Relaxed structures from a DFT study of the reaction C2H2(g) → C2H2* (addition to dangling bonds; one C atom bonds to each site) at two neighbouring atoms of a step's edge (bare Si and bare Si) on otherwise H-covered 4H-SiC(000-1) with bilayer steps

They can include metastable forms and reference structures, such as a clean host or a free molecule. Learned potentials proposed many of the starting structures, and made any amorphous part.

A slab (C80H70Si80), relaxed in r2SCAN+rVV10 with the first 96 atoms held:
230
Lattice="12.2996 0 0 0 21.3035 0 0 0 20" pbc="T T F"
H 0 0 6
H 3.075 0 6
H 6.15 0 6
H 9.225 0 6
H 1.537 2.663 6
H 4.612 2.663 6
H 7.687 2.663 6
H 10.762 2.663 6
H 0 5.326 6
H 3.075 5.326 6
H 6.15 5.326 6
H 9.225 5.326 6
H 1.537 7.989 6
H 4.612 7.989 6
H 7.687 7.989 6
H 10.762 7.989 6
H 0 10.652 6
H 3.075 10.652 6
H 6.15 10.652 6
H 9.225 10.652 6
H 1.537 13.315 6
H 4.612 13.315 6
H 7.687 13.315 6
H 10.762 13.315 6
H 0 15.978 6
H 3.075 15.978 6
H 6.15 15.978 6
H 9.225 15.978 6
H 1.537 18.641 6
H 4.612 18.641 6
H 7.687 18.641 6
H 10.762 18.641 6
Si 0 0 7.49
Si 3.075 0 7.49
Si 6.15 0 7.49
Si 9.225 0 7.49
Si 1.537 2.663 7.49
Si 4.612 2.663 7.49
Si 7.687 2.663 7.49
Si 10.762 2.663 7.49
Si 0 5.326 7.49
Si 3.075 5.326 7.49
Si 6.15 5.326 7.49
Si 9.225 5.326 7.49
Si 1.537 7.989 7.49
Si 4.612 7.989 7.49
Si 7.687 7.989 7.49
Si 10.762 7.989 7.49
Si 0 10.652 7.49
Si 3.075 10.652 7.49
Si 6.15 10.652 7.49
Si 9.225 10.652 7.49
Si 1.537 13.315 7.49
Si 4.612 13.315 7.49
Si 7.687 13.315 7.49
Si 10.762 13.315 7.49
Si 0 15.978 7.49
Si 3.075 15.978 7.49
Si 6.15 15.978 7.49
Si 9.225 15.978 7.49
Si 1.537 18.641 7.49
Si 4.612 18.641 7.49
Si 7.687 18.641 7.49
Si 10.762 18.641 7.49
C 0 1.775 8.117
C 3.075 1.775 8.117
C 6.15 1.775 8.117
C 9.225 1.775 8.117
C 1.537 4.438 8.117
C 4.612 4.438 8.117
C 7.687 4.438 8.117
C 10.762 4.438 8.117
C 0 7.101 8.117
C 3.075 7.101 8.117
C 6.15 7.101 8.117
C 9.225 7.101 8.117
C 1.537 9.764 8.117
C 4.612 9.764 8.117
C 7.687 9.764 8.117
C 10.762 9.764 8.117
C 0 12.427 8.117
C 3.075 12.427 8.117
C 6.15 12.427 8.117
C 9.225 12.427 8.117
C 1.537 15.09 8.117
C 4.612 15.09 8.117
C 7.687 15.09 8.117
C 10.762 15.09 8.117
C 0 17.753 8.117
C 3.075 17.753 8.117
C 6.15 17.753 8.117
C 9.225 17.753 8.117
C 1.537 20.416 8.117
C 4.612 20.416 8.117
C 7.687 20.416 8.117
C 10.762 20.416 8.117
Si 0 1.78 10.002
Si 3.075 1.781 10.002
Si 6.149 1.781 10.002
Si 9.225 1.78 10.002
Si 1.537 4.443 9.999
Si 4.612 4.447 10.004
Si 7.688 4.443 9.999
Si 10.762 4.442 9.998
Si 0 7.104 10
Si 3.072 7.109 10.003
Si 6.153 7.109 10.003
Si 9.225 7.104 10
Si 1.532 9.766 9.995
Si 4.612 9.762 9.993
Si 7.693 9.766 9.995
Si 10.762 9.761 10
Si 3.072 12.416 9.999
Si 6.152 12.416 9.999
Si 9.227 12.423 9.999
Si 12.298 12.424 9.999
Si 1.538 15.086 10.008
Si 4.612 15.084 10.008
Si 7.686 15.086 10.009
Si 10.762 15.09 10.008
Si 0.001 17.746 10.014
Si 3.075 17.745 10.015
Si 6.149 17.745 10.015
Si 9.224 17.746 10.014
Si 1.538 20.422 9.986
Si 4.612 20.422 9.986
Si 7.687 20.422 9.986
Si 10.762 20.422 9.986
C 1.538 0.889 10.591
C 4.612 0.889 10.591
C 7.687 0.889 10.59
C 10.762 0.889 10.59
C 0 3.555 10.591
C 3.075 3.557 10.592
C 6.149 3.557 10.592
C 9.225 3.555 10.591
C 1.537 6.218 10.582
C 4.612 6.23 10.594
C 7.688 6.218 10.582
C 10.762 6.216 10.583
C -0.001 8.875 10.633
C 3.068 8.886 10.618
C 6.156 8.886 10.618
C 9.225 8.875 10.633
C 1.534 11.534 10.633
C 4.612 11.524 10.632
C 7.691 11.535 10.633
C 10.762 11.534 10.631
C -0.001 14.196 10.628
C 3.076 14.187 10.63
C 6.149 14.187 10.63
C 9.225 14.196 10.628
C 0.001 19.536 10.568
C 3.075 19.535 10.568
C 6.149 19.535 10.568
C 9.224 19.536 10.568
C 1.538 16.863 10.665
C 4.612 16.861 10.665
C 7.686 16.863 10.665
C 10.762 16.868 10.664
H 1.538 0.884 11.692
H 4.612 0.884 11.692
H 7.687 0.884 11.692
H 10.762 0.883 11.692
H 0 3.559 11.693
H 3.072 3.56 11.694
H 6.152 3.56 11.694
H 9.225 3.559 11.693
H 1.545 6.215 11.683
H 4.612 6.24 11.698
H 7.68 6.215 11.683
H 10.762 6.2 11.682
H 0 19.583 11.662
H 3.075 19.583 11.662
H 6.15 19.583 11.662
H 9.225 19.584 11.662
Si 3.027 8.873 12.498
Si 6.197 8.874 12.498
Si 9.234 8.868 12.514
Si 12.29 8.868 12.514
Si 1.532 11.521 12.521
Si 4.612 11.463 12.506
Si 7.693 11.521 12.521
Si 10.762 11.521 12.521
Si 3.081 14.154 12.518
Si 6.144 14.154 12.518
Si 9.226 14.177 12.516
Si 12.298 14.177 12.516
Si 1.541 16.833 12.565
Si 4.612 16.831 12.565
Si 7.683 16.833 12.565
Si 10.762 16.847 12.564
H 9.236 7.468 13.04
H 12.289 7.468 13.04
C 4.612 9.614 13.136
C 10.762 9.743 13.12
C 1.509 9.751 13.134
C 7.716 9.751 13.134
C 3.086 12.367 13.123
C 6.139 12.367 13.123
C 9.228 12.408 13.119
C 12.296 12.408 13.119
C 1.544 15.037 13.116
C 4.612 15.036 13.117
C 7.681 15.037 13.116
C 10.762 15.056 13.114
C 0.004 17.595 13.314
C 3.077 17.59 13.315
C 6.148 17.59 13.315
C 9.22 17.595 13.314
H 0.016 18.685 13.303
H 3.08 18.68 13.301
H 6.145 18.68 13.301
H 9.209 18.685 13.303
H 1.509 9.742 14.232
H 4.612 9.694 14.232
H 7.715 9.742 14.232
H 10.762 9.741 14.219
H 3.08 12.389 14.224
H 6.145 12.389 14.224
H 9.228 12.415 14.219
H 12.296 12.415 14.219
H 1.54 15.028 14.216
H 4.612 15.026 14.218
H 7.685 15.028 14.216
H 10.762 15.042 14.215
H 0.001 17.294 14.37
H 3.077 17.291 14.372
H 6.148 17.291 14.372
H 9.224 17.294 14.37

A slab (C80H70Si80), relaxed in r2SCAN+rVV10 with the first 96 atoms held:
230
Lattice="12.2996 0 0 0 21.3035 0 0 0 20" pbc="T T F"
H 0 0 6
H 3.075 0 6
H 6.15 0 6
H 9.225 0 6
H 1.537 2.663 6
H 4.612 2.663 6
H 7.687 2.663 6
H 10.762 2.663 6
H 0 5.326 6
H 3.075 5.326 6
H 6.15 5.326 6
H 9.225 5.326 6
H 1.537 7.989 6
H 4.612 7.989 6
H 7.687 7.989 6
H 10.762 7.989 6
H 0 10.652 6
H 3.075 10.652 6
H 6.15 10.652 6
H 9.225 10.652 6
H 1.537 13.315 6
H 4.612 13.315 6
H 7.687 13.315 6
H 10.762 13.315 6
H 0 15.978 6
H 3.075 15.978 6
H 6.15 15.978 6
H 9.225 15.978 6
H 1.537 18.641 6
H 4.612 18.641 6
H 7.687 18.641 6
H 10.762 18.641 6
Si 0 0 7.49
Si 3.075 0 7.49
Si 6.15 0 7.49
Si 9.225 0 7.49
Si 1.537 2.663 7.49
Si 4.612 2.663 7.49
Si 7.687 2.663 7.49
Si 10.762 2.663 7.49
Si 0 5.326 7.49
Si 3.075 5.326 7.49
Si 6.15 5.326 7.49
Si 9.225 5.326 7.49
Si 1.537 7.989 7.49
Si 4.612 7.989 7.49
Si 7.687 7.989 7.49
Si 10.762 7.989 7.49
Si 0 10.652 7.49
Si 3.075 10.652 7.49
Si 6.15 10.652 7.49
Si 9.225 10.652 7.49
Si 1.537 13.315 7.49
Si 4.612 13.315 7.49
Si 7.687 13.315 7.49
Si 10.762 13.315 7.49
Si 0 15.978 7.49
Si 3.075 15.978 7.49
Si 6.15 15.978 7.49
Si 9.225 15.978 7.49
Si 1.537 18.641 7.49
Si 4.612 18.641 7.49
Si 7.687 18.641 7.49
Si 10.762 18.641 7.49
C 0 1.775 8.117
C 3.075 1.775 8.117
C 6.15 1.775 8.117
C 9.225 1.775 8.117
C 1.537 4.438 8.117
C 4.612 4.438 8.117
C 7.687 4.438 8.117
C 10.762 4.438 8.117
C 0 7.101 8.117
C 3.075 7.101 8.117
C 6.15 7.101 8.117
C 9.225 7.101 8.117
C 1.537 9.764 8.117
C 4.612 9.764 8.117
C 7.687 9.764 8.117
C 10.762 9.764 8.117
C 0 12.427 8.117
C 3.075 12.427 8.117
C 6.15 12.427 8.117
C 9.225 12.427 8.117
C 1.537 15.09 8.117
C 4.612 15.09 8.117
C 7.687 15.09 8.117
C 10.762 15.09 8.117
C 0 17.753 8.117
C 3.075 17.753 8.117
C 6.15 17.753 8.117
C 9.225 17.753 8.117
C 1.537 20.416 8.117
C 4.612 20.416 8.117
C 7.687 20.416 8.117
C 10.762 20.416 8.117
Si 0 1.779 10.002
Si 3.075 1.78 10.002
Si 6.15 1.78 10.002
Si 9.225 1.779 10.002
Si 1.538 4.442 9.999
Si 4.612 4.443 10.001
Si 7.687 4.442 9.999
Si 10.762 4.441 9.998
Si 0 7.103 10
Si 3.075 7.105 10
Si 6.15 7.105 10
Si 9.224 7.103 10
Si 1.535 9.762 9.998
Si 4.612 9.764 9.996
Si 7.69 9.763 9.998
Si 10.762 9.76 10
Si -0.001 12.422 9.999
Si 3.074 12.42 9.999
Si 6.15 12.42 9.999
Si 9.225 12.422 9.999
Si 1.537 15.088 10.008
Si 4.612 15.087 10.008
Si 7.687 15.088 10.008
Si 10.762 15.088 10.008
Si 0 17.746 10.014
Si 3.075 17.746 10.014
Si 6.15 17.746 10.014
Si 9.225 17.746 10.014
Si 1.538 20.422 9.986
Si 4.612 20.422 9.986
Si 7.687 20.422 9.986
Si 10.762 20.422 9.986
C 1.538 0.889 10.591
C 4.612 0.889 10.591
C 7.687 0.889 10.591
C 10.762 0.889 10.591
C 0 3.555 10.591
C 3.075 3.555 10.592
C 6.15 3.555 10.592
C 9.225 3.555 10.591
C 1.539 6.217 10.584
C 4.612 6.22 10.585
C 7.686 6.218 10.584
C 10.762 6.216 10.582
C 0 8.874 10.632
C 3.074 8.881 10.622
C 6.15 8.881 10.622
C 9.225 8.874 10.632
C 1.536 11.532 10.632
C 4.612 11.532 10.633
C 7.688 11.532 10.632
C 10.762 11.533 10.631
C 0 14.194 10.629
C 3.075 14.192 10.629
C 6.15 14.192 10.629
C 9.225 14.194 10.629
C 0 19.537 10.567
C 3.075 19.536 10.567
C 6.15 19.536 10.567
C 9.225 19.537 10.567
C 1.538 16.865 10.664
C 4.612 16.865 10.664
C 7.687 16.865 10.664
C 10.762 16.866 10.664
H 1.538 0.883 11.692
H 4.612 0.883 11.692
H 7.687 0.883 11.692
H 10.762 0.883 11.692
H 0 3.559 11.693
H 3.074 3.558 11.693
H 6.15 3.558 11.693
H 9.225 3.559 11.693
H 1.546 6.21 11.685
H 4.612 6.219 11.688
H 7.679 6.21 11.685
H 10.762 6.199 11.682
H 0 19.584 11.661
H 3.075 19.583 11.661
H 6.15 19.583 11.661
H 9.225 19.584 11.661
Si 3.067 8.866 12.503
Si 6.157 8.867 12.503
Si 9.23 8.864 12.513
Si 12.295 8.864 12.513
Si 1.537 11.514 12.52
Si 4.612 11.508 12.52
Si 7.688 11.514 12.52
Si 10.762 11.516 12.521
Si 0 14.172 12.517
Si 3.075 14.169 12.517
Si 6.149 14.169 12.517
Si 9.225 14.172 12.517
Si 1.538 16.84 12.565
Si 4.612 16.839 12.565
Si 7.687 16.84 12.565
Si 10.762 16.842 12.564
H 9.237 7.462 13.037
H 12.287 7.462 13.037
C 1.529 9.73 13.127
C 4.612 9.716 13.132
C 7.696 9.73 13.127
C 10.762 9.737 13.121
C 0 12.397 13.118
C 3.075 12.391 13.12
C 6.149 12.391 13.12
C 9.225 12.397 13.118
C 1.538 15.046 13.115
C 4.612 15.045 13.116
C 7.686 15.046 13.115
C 10.762 15.049 13.115
C 0.001 17.598 13.314
C 3.075 17.597 13.314
C 6.149 17.597 13.314
C 9.224 17.598 13.314
H 0.002 18.688 13.302
H 3.076 18.687 13.302
H 6.148 18.687 13.302
H 9.223 18.688 13.302
H 1.53 9.733 14.226
H 4.612 9.724 14.229
H 7.695 9.733 14.226
H 10.762 9.737 14.22
H -0.001 12.406 14.219
H 3.075 12.403 14.22
H 6.15 12.403 14.22
H 9.225 12.406 14.219
H 1.538 15.036 14.216
H 4.612 15.034 14.216
H 7.687 15.036 14.216
H 10.762 15.037 14.216
H 0 17.297 14.37
H 3.075 17.296 14.37
H 6.15 17.296 14.37
H 9.225 17.297 14.37

A slab (C80H70Si80), relaxed in r2SCAN+rVV10 with the first 96 atoms held:
230
Lattice="12.2996 0 0 0 21.3035 0 0 0 22.5" pbc="T T F"
H 0 0 6
H 3.075 0 6
H 6.15 0 6
H 9.225 0 6
H 1.537 2.663 6
H 4.612 2.663 6
H 7.687 2.663 6
H 10.762 2.663 6
H 0 5.326 6
H 3.075 5.326 6
H 6.15 5.326 6
H 9.225 5.326 6
H 1.537 7.989 6
H 4.612 7.989 6
H 7.687 7.989 6
H 10.762 7.989 6
H 0 10.652 6
H 3.075 10.652 6
H 6.15 10.652 6
H 9.225 10.652 6
H 1.537 13.315 6
H 4.612 13.315 6
H 7.687 13.315 6
H 10.762 13.315 6
H 0 15.978 6
H 3.075 15.978 6
H 6.15 15.978 6
H 9.225 15.978 6
H 1.537 18.641 6
H 4.612 18.641 6
H 7.687 18.641 6
H 10.762 18.641 6
Si 0 0 7.49
Si 3.075 0 7.49
Si 6.15 0 7.49
Si 9.225 0 7.49
Si 1.537 2.663 7.49
Si 4.612 2.663 7.49
Si 7.687 2.663 7.49
Si 10.762 2.663 7.49
Si 0 5.326 7.49
Si 3.075 5.326 7.49
Si 6.15 5.326 7.49
Si 9.225 5.326 7.49
Si 1.537 7.989 7.49
Si 4.612 7.989 7.49
Si 7.687 7.989 7.49
Si 10.762 7.989 7.49
Si 0 10.652 7.49
Si 3.075 10.652 7.49
Si 6.15 10.652 7.49
Si 9.225 10.652 7.49
Si 1.537 13.315 7.49
Si 4.612 13.315 7.49
Si 7.687 13.315 7.49
Si 10.762 13.315 7.49
Si 0 15.978 7.49
Si 3.075 15.978 7.49
Si 6.15 15.978 7.49
Si 9.225 15.978 7.49
Si 1.537 18.641 7.49
Si 4.612 18.641 7.49
Si 7.687 18.641 7.49
Si 10.762 18.641 7.49
C 0 1.775 8.117
C 3.075 1.775 8.117
C 6.15 1.775 8.117
C 9.225 1.775 8.117
C 1.537 4.438 8.117
C 4.612 4.438 8.117
C 7.687 4.438 8.117
C 10.762 4.438 8.117
C 0 7.101 8.117
C 3.075 7.101 8.117
C 6.15 7.101 8.117
C 9.225 7.101 8.117
C 1.537 9.764 8.117
C 4.612 9.764 8.117
C 7.687 9.764 8.117
C 10.762 9.764 8.117
C 0 12.427 8.117
C 3.075 12.427 8.117
C 6.15 12.427 8.117
C 9.225 12.427 8.117
C 1.537 15.09 8.117
C 4.612 15.09 8.117
C 7.687 15.09 8.117
C 10.762 15.09 8.117
C 0 17.753 8.117
C 3.075 17.753 8.117
C 6.15 17.753 8.117
C 9.225 17.753 8.117
C 1.537 20.416 8.117
C 4.612 20.416 8.117
C 7.687 20.416 8.117
C 10.762 20.416 8.117
Si 0 1.78 10.002
Si 3.075 1.781 10.002
Si 6.149 1.781 10.002
Si 9.225 1.78 10.002
Si 1.537 4.443 9.999
Si 4.612 4.448 10.004
Si 7.688 4.443 9.999
Si 10.762 4.442 9.998
Si 0 7.104 10
Si 3.072 7.109 10.003
Si 6.153 7.109 10.003
Si 9.225 7.104 10
Si 1.532 9.766 9.995
Si 4.612 9.762 9.993
Si 7.693 9.766 9.995
Si 10.762 9.761 10
Si 3.072 12.416 9.999
Si 6.152 12.416 9.999
Si 9.227 12.423 9.999
Si 12.298 12.423 9.999
Si 1.538 15.086 10.008
Si 4.612 15.084 10.008
Si 7.686 15.086 10.008
Si 10.762 15.09 10.008
Si 0.001 17.746 10.014
Si 3.075 17.745 10.015
Si 6.149 17.745 10.015
Si 9.224 17.746 10.014
Si 1.538 20.422 9.986
Si 4.612 20.422 9.986
Si 7.687 20.422 9.986
Si 10.762 20.422 9.986
C 1.538 0.889 10.591
C 4.612 0.889 10.591
C 7.687 0.889 10.591
C 10.762 0.889 10.591
C 0 3.555 10.591
C 3.075 3.557 10.592
C 6.149 3.557 10.592
C 9.225 3.555 10.591
C 1.537 6.218 10.582
C 4.612 6.23 10.594
C 7.688 6.218 10.582
C 10.762 6.216 10.583
C -0.001 8.875 10.633
C 3.068 8.886 10.618
C 6.156 8.886 10.618
C 9.225 8.875 10.633
C 1.534 11.534 10.633
C 4.612 11.524 10.632
C 7.691 11.534 10.633
C 10.762 11.534 10.631
C -0.001 14.196 10.628
C 3.076 14.187 10.63
C 6.149 14.187 10.63
C 9.225 14.196 10.628
C 0.001 19.536 10.568
C 3.075 19.535 10.568
C 6.149 19.535 10.568
C 9.224 19.536 10.568
C 1.538 16.863 10.665
C 4.612 16.861 10.665
C 7.686 16.863 10.665
C 10.762 16.868 10.664
H 1.538 0.884 11.692
H 4.612 0.884 11.692
H 7.687 0.884 11.692
H 10.762 0.883 11.692
H 0 3.559 11.693
H 3.072 3.56 11.694
H 6.152 3.56 11.694
H 9.225 3.559 11.693
H 1.544 6.215 11.683
H 4.612 6.24 11.698
H 7.68 6.215 11.683
H 10.762 6.2 11.682
H 0 19.583 11.662
H 3.075 19.583 11.662
H 6.15 19.583 11.662
H 9.225 19.583 11.662
Si 3.027 8.873 12.498
Si 6.197 8.873 12.498
Si 9.234 8.868 12.514
Si 12.29 8.868 12.514
Si 1.532 11.521 12.521
Si 4.612 11.463 12.506
Si 7.693 11.521 12.521
Si 10.762 11.521 12.521
Si 3.081 14.154 12.518
Si 6.144 14.154 12.518
Si 9.226 14.177 12.516
Si 12.298 14.177 12.516
Si 1.541 16.833 12.565
Si 4.612 16.831 12.565
Si 7.683 16.833 12.565
Si 10.762 16.847 12.564
H 9.235 7.468 13.04
H 12.289 7.468 13.041
C 4.612 9.614 13.135
C 10.762 9.743 13.12
C 1.509 9.751 13.134
C 7.716 9.751 13.134
C 3.086 12.367 13.123
C 6.139 12.367 13.123
C 9.228 12.408 13.119
C 12.296 12.408 13.119
C 1.544 15.037 13.116
C 4.612 15.036 13.118
C 7.681 15.037 13.116
C 10.762 15.056 13.114
C 0.004 17.595 13.314
C 3.077 17.59 13.315
C 6.148 17.59 13.315
C 9.22 17.595 13.314
H 0.016 18.685 13.303
H 3.08 18.68 13.301
H 6.145 18.68 13.301
H 9.209 18.686 13.303
H 1.51 9.742 14.231
H 4.612 9.695 14.231
H 7.715 9.742 14.232
H 10.762 9.741 14.219
H 3.08 12.389 14.224
H 6.145 12.389 14.224
H 9.228 12.415 14.219
H 12.296 12.415 14.219
H 1.54 15.028 14.216
H 4.612 15.026 14.218
H 7.685 15.028 14.217
H 10.762 15.043 14.215
H 0.001 17.294 14.37
H 3.076 17.291 14.372
H 6.148 17.291 14.372
H 9.224 17.294 14.37

A slab (C80H70Si80), relaxed in r2SCAN+rVV10 with the first 96 atoms held:
230
Lattice="12.2996 0 0 0 21.3035 0 0 0 22.5" pbc="T T F"
H 0 0 6
H 3.075 0 6
H 6.15 0 6
H 9.225 0 6
H 1.537 2.663 6
H 4.612 2.663 6
H 7.687 2.663 6
H 10.762 2.663 6
H 0 5.326 6
H 3.075 5.326 6
H 6.15 5.326 6
H 9.225 5.326 6
H 1.537 7.989 6
H 4.612 7.989 6
H 7.687 7.989 6
H 10.762 7.989 6
H 0 10.652 6
H 3.075 10.652 6
H 6.15 10.652 6
H 9.225 10.652 6
H 1.537 13.315 6
H 4.612 13.315 6
H 7.687 13.315 6
H 10.762 13.315 6
H 0 15.978 6
H 3.075 15.978 6
H 6.15 15.978 6
H 9.225 15.978 6
H 1.537 18.641 6
H 4.612 18.641 6
H 7.687 18.641 6
H 10.762 18.641 6
Si 0 0 7.49
Si 3.075 0 7.49
Si 6.15 0 7.49
Si 9.225 0 7.49
Si 1.537 2.663 7.49
Si 4.612 2.663 7.49
Si 7.687 2.663 7.49
Si 10.762 2.663 7.49
Si 0 5.326 7.49
Si 3.075 5.326 7.49
Si 6.15 5.326 7.49
Si 9.225 5.326 7.49
Si 1.537 7.989 7.49
Si 4.612 7.989 7.49
Si 7.687 7.989 7.49
Si 10.762 7.989 7.49
Si 0 10.652 7.49
Si 3.075 10.652 7.49
Si 6.15 10.652 7.49
Si 9.225 10.652 7.49
Si 1.537 13.315 7.49
Si 4.612 13.315 7.49
Si 7.687 13.315 7.49
Si 10.762 13.315 7.49
Si 0 15.978 7.49
Si 3.075 15.978 7.49
Si 6.15 15.978 7.49
Si 9.225 15.978 7.49
Si 1.537 18.641 7.49
Si 4.612 18.641 7.49
Si 7.687 18.641 7.49
Si 10.762 18.641 7.49
C 0 1.775 8.117
C 3.075 1.775 8.117
C 6.15 1.775 8.117
C 9.225 1.775 8.117
C 1.537 4.438 8.117
C 4.612 4.438 8.117
C 7.687 4.438 8.117
C 10.762 4.438 8.117
C 0 7.101 8.117
C 3.075 7.101 8.117
C 6.15 7.101 8.117
C 9.225 7.101 8.117
C 1.537 9.764 8.117
C 4.612 9.764 8.117
C 7.687 9.764 8.117
C 10.762 9.764 8.117
C 0 12.427 8.117
C 3.075 12.427 8.117
C 6.15 12.427 8.117
C 9.225 12.427 8.117
C 1.537 15.09 8.117
C 4.612 15.09 8.117
C 7.687 15.09 8.117
C 10.762 15.09 8.117
C 0 17.753 8.117
C 3.075 17.753 8.117
C 6.15 17.753 8.117
C 9.225 17.753 8.117
C 1.537 20.416 8.117
C 4.612 20.416 8.117
C 7.687 20.416 8.117
C 10.762 20.416 8.117
Si 0 1.779 10.002
Si 3.075 1.78 10.002
Si 6.15 1.78 10.002
Si 9.225 1.779 10.002
Si 1.538 4.442 9.999
Si 4.612 4.443 10.001
Si 7.687 4.442 9.999
Si 10.762 4.441 9.998
Si 0 7.103 10
Si 3.075 7.105 10
Si 6.15 7.105 10
Si 9.224 7.103 10
Si 1.535 9.762 9.998
Si 4.613 9.764 9.996
Si 7.69 9.762 9.998
Si 10.762 9.76 10
Si -0.001 12.422 9.999
Si 3.074 12.42 9.999
Si 6.15 12.42 9.999
Si 9.225 12.422 9.999
Si 1.537 15.088 10.008
Si 4.612 15.087 10.008
Si 7.687 15.088 10.008
Si 10.762 15.088 10.008
Si 0 17.746 10.014
Si 3.075 17.746 10.014
Si 6.15 17.746 10.014
Si 9.225 17.746 10.014
Si 1.538 20.422 9.986
Si 4.612 20.422 9.986
Si 7.687 20.422 9.986
Si 10.762 20.422 9.986
C 1.538 0.889 10.59
C 4.612 0.889 10.59
C 7.687 0.889 10.59
C 10.762 0.889 10.59
C 0 3.555 10.591
C 3.075 3.555 10.592
C 6.15 3.555 10.592
C 9.225 3.555 10.591
C 1.539 6.218 10.584
C 4.612 6.22 10.585
C 7.686 6.218 10.584
C 10.762 6.216 10.582
C 0 8.874 10.632
C 3.074 8.881 10.622
C 6.15 8.881 10.622
C 9.225 8.873 10.632
C 1.536 11.533 10.632
C 4.612 11.532 10.633
C 7.688 11.533 10.632
C 10.762 11.532 10.63
C 0 14.194 10.629
C 3.075 14.192 10.629
C 6.15 14.192 10.629
C 9.225 14.194 10.629
C 0 19.537 10.567
C 3.075 19.536 10.567
C 6.15 19.536 10.567
C 9.225 19.537 10.567
C 1.538 16.865 10.664
C 4.612 16.865 10.664
C 7.687 16.865 10.664
C 10.762 16.866 10.664
H 1.538 0.883 11.692
H 4.612 0.883 11.692
H 7.687 0.883 11.692
H 10.762 0.883 11.692
H 0 3.559 11.693
H 3.074 3.558 11.693
H 6.15 3.559 11.693
H 9.225 3.559 11.693
H 1.546 6.21 11.684
H 4.612 6.22 11.688
H 7.679 6.21 11.684
H 10.762 6.199 11.682
H 0 19.584 11.661
H 3.075 19.583 11.661
H 6.15 19.583 11.661
H 9.225 19.584 11.661
Si 3.067 8.866 12.503
Si 6.158 8.864 12.504
Si 9.23 8.863 12.513
Si 12.294 8.863 12.513
Si 1.537 11.514 12.52
Si 4.612 11.508 12.52
Si 7.688 11.514 12.52
Si 10.762 11.515 12.521
Si 0 14.172 12.517
Si 3.075 14.169 12.517
Si 6.149 14.169 12.517
Si 9.225 14.172 12.517
Si 1.538 16.84 12.564
Si 4.612 16.839 12.565
Si 7.687 16.84 12.564
Si 10.762 16.841 12.564
H 9.238 7.462 13.036
H 12.287 7.462 13.036
C 1.529 9.73 13.127
C 4.612 9.715 13.132
C 7.696 9.73 13.128
C 10.762 9.736 13.121
C -0.001 12.397 13.118
C 3.075 12.391 13.119
C 6.149 12.391 13.12
C 9.225 12.397 13.118
C 1.538 15.046 13.115
C 4.612 15.045 13.115
C 7.686 15.046 13.115
C 10.762 15.049 13.115
C 0.001 17.597 13.314
C 3.075 17.596 13.314
C 6.149 17.596 13.314
C 9.224 17.597 13.314
H 0.002 18.688 13.302
H 3.076 18.687 13.302
H 6.148 18.687 13.302
H 9.223 18.688 13.302
H 1.53 9.733 14.226
H 4.612 9.724 14.23
H 7.695 9.732 14.226
H 10.762 9.737 14.22
H -0.001 12.405 14.218
H 3.075 12.403 14.22
H 6.15 12.402 14.22
H 9.225 12.405 14.218
H 1.538 15.035 14.216
H 4.612 15.034 14.216
H 7.687 15.035 14.216
H 10.762 15.037 14.216
H 0 17.296 14.37
H 3.075 17.296 14.37
H 6.15 17.296 14.37
H 9.225 17.296 14.37
